Relaxed surfaces of Mg5Rh4Hg2 (I4/mmm)

Miller indices refer to the conventional cell with roughly a = 3.2 Å, c = 35.6 Å. A slab's termination, or an adsorbate's site, needn't be the most stable one. Unless it was free, the lattice is the bulk crystal's, which may come from another functional.

A (001) slab (2 Hg, 5 Mg and 4 Rh atoms), relaxed in RPBE:
11
Lattice="3.1905 0 0 0 3.1905 0 0 0 31.1205" pbc="T T F"
Hg 0 0 7.069
Mg 1.595 1.595 9.394
Rh 0 0 10.862
Mg 1.595 1.595 12.459
Rh 0 0 14.021
Mg 1.595 1.595 15.56
Rh 0 0 17.099
Mg 1.595 1.595 18.661
Rh 0 0 20.259
Mg 1.595 1.595 21.726
Hg 0 0 24.051

A (001) slab with Cl added as an adsorbate (1 Cl, 8 Hg, 20 Mg and 16 Rh atoms), relaxed in RPBE with the first 36 atoms held:
45
Lattice="6.3809 0 0 0 6.3809 0 0 0 31.1205" pbc="T T F"
Hg 0 0 5.819
Hg 3.19 0 5.819
Hg 0 3.19 5.819
Hg 3.19 3.19 5.819
Mg 1.595 1.595 8.144
Mg 4.786 1.595 8.144
Mg 1.595 4.786 8.144
Mg 4.786 4.786 8.144
Rh 0 0 9.612
Rh 3.19 0 9.612
Rh 0 3.19 9.612
Rh 3.19 3.19 9.612
Mg 1.595 1.595 11.209
Mg 4.786 1.595 11.209
Mg 1.595 4.786 11.209
Mg 4.786 4.786 11.209
Rh 0 0 12.771
Rh 3.19 0 12.771
Rh 0 3.19 12.771
Rh 3.19 3.19 12.771
Mg 1.595 1.595 14.31
Mg 4.786 1.595 14.31
Mg 1.595 4.786 14.31
Mg 4.786 4.786 14.31
Rh 0 0 15.849
Rh 3.19 0 15.849
Rh 0 3.19 15.849
Rh 3.19 3.19 15.849
Mg 1.595 1.595 17.411
Mg 4.786 1.595 17.411
Mg 1.595 4.786 17.411
Mg 4.786 4.786 17.411
Rh 0 0 19.009
Rh 3.19 0 19.009
Rh 0 3.19 19.009
Rh 3.19 3.19 19.009
Mg 1.595 1.595 20.453
Mg 4.786 1.595 20.478
Mg 1.595 4.786 20.478
Mg 4.786 4.786 20.477
Hg 3.228 3.228 22.758
Hg 6.343 3.228 22.758
Hg 3.228 6.343 22.758
Hg 6.343 6.343 22.758
Cl 1.595 1.595 24.735
